Relaxed point defects in K3NdV2O8 (P21/m)

Each is one defect in a periodic cell, named by the atoms that it adds and removes. Nearby atoms may have rearranged, and its site needn't be the most stable one. Unless it was free, the lattice is the bulk crystal's, which may come from another functional.

One O vacancy (K24Nd8O63V16), relaxed in r2SCAN:
111
Lattice="-7.3843 0 -9.926 0.2951 0 -19.82 -14.9161 -11.8543 -9.9419" pbc="T T T"
O -18.125 -10.373 -34.247
O -16.088 -7.364 -33.968
V -19.794 -10.373 -33.944
O -20.233 -11.777 -33.066
K -14.618 -7.237 -31.68
O -16.837 -8.885 -31.497
V -16.757 -10.373 -30.632
K -12.243 -4.42 -30.559
K -19.939 -10.373 -30.51
O -17.156 -10.373 -28.96
O -9.571 -4.428 -28.997
V -12.691 -7.41 -28.895
O -14.363 -7.409 -28.847
O -12.113 -8.824 -28.094
O -12.1 -6.004 -28.094
K -14.653 -10.373 -27.786
Nd -18.4 -10.373 -26.854
Nd -10.85 -4.429 -26.876
O -9.049 -6.005 -26.481
O -16.547 -8.83 -26.427
O -9.022 -2.871 -26.442
O -13.111 -10.373 -25.578
K -13.643 -7.4 -25.65
V -9.454 -7.404 -25.572
K -6.111 -1.491 -25.634
O -11.11 -7.444 -25.209
O -18.29 -10.373 -24.355
O -10.719 -4.414 -24.404
V -19.953 -10.373 -24.029
O -16.282 -7.405 -24.009
V -12.375 -4.467 -24.047
K -8.194 -4.439 -23.964
O -8.75 -1.486 -23.993
K -15.75 -10.373 -23.92
O -12.769 -5.873 -23.152
O -20.392 -11.776 -23.141
O -12.849 -8.968 -23.14
O -5.237 -3.018 -23.136
Nd -10.954 -7.48 -22.723
Nd -3.422 -1.411 -22.707
K -14.759 -7.397 -21.759
K -7.228 -1.493 -21.743
O -1.921 -0.006 -21.555
O -17.344 -11.776 -21.507
O -17.344 -8.969 -21.507
O -9.782 -5.822 -21.538
O -9.751 -3.016 -21.493
O -15.083 -10.373 -20.782
O -7.498 -4.461 -20.779
V -16.752 -10.373 -20.708
V -9.173 -4.439 -20.715
K -19.972 -10.373 -20.635
O -12.225 -7.479 -20.596
K -12.39 -4.47 -20.649
O -4.693 -1.412 -20.58
O -17.285 -10.373 -19.076
K -9.586 -7.421 -19.056
O -9.718 -4.462 -19.087
O -14.512 -7.404 -19.002
V -12.839 -7.423 -18.989
O -6.98 -1.487 -18.986
V -5.307 -1.468 -18.973
K -2.054 -1.47 -19.04
O -12.268 -6.002 -18.198
O -4.736 -2.888 -18.182
O -12.306 -8.815 -18.129
O -4.774 -0.076 -18.113
K -7.229 -4.454 -17.953
K -14.794 -10.373 -17.935
Nd -10.997 -4.462 -16.966
Nd -18.536 -10.373 -16.945
O -9.197 -2.885 -16.571
O -16.698 -8.819 -16.545
O -9.169 -6.02 -16.532
O -1.631 -0.061 -16.485
K -13.808 -7.421 -15.75
O -13.29 -10.373 -15.65
O -5.731 -4.481 -15.663
K -6.277 -1.469 -15.734
V -9.606 -7.418 -15.639
V -2.074 -1.473 -15.623
O -11.272 -7.433 -15.324
O -3.74 -1.458 -15.308
O -10.866 -4.476 -14.494
K -8.341 -4.452 -14.054
V -12.522 -4.424 -14.137
O -8.851 -1.527 -14.132
K -15.879 -10.373 -14.02
O -12.972 -5.827 -13.254
O -13.008 -8.969 -13.215
O -5.44 -3.064 -13.238
Nd -11.17 -7.405 -12.832
Nd -3.638 -1.486 -12.816
K -7.382 -1.654 -11.844
O -9.899 -5.875 -11.583
O -9.93 -3.069 -11.628
O -7.645 -4.43 -10.868
V -9.321 -4.451 -10.805
O -12.443 -7.408 -10.703
O -4.911 -1.483 -10.687
K -9.76 -7.406 -9.147
V -5.455 -1.481 -9.059
K -2.228 -1.484 -9.131
O -7.127 -1.482 -9.011
O -4.863 -2.887 -8.258
O -4.877 -0.067 -8.258
K -7.376 -4.437 -8.043
O -1.782 -0.072 -6.603
O -5.879 -4.409 -5.753
V -2.217 -1.487 -5.736
O -3.873 -1.447 -5.373
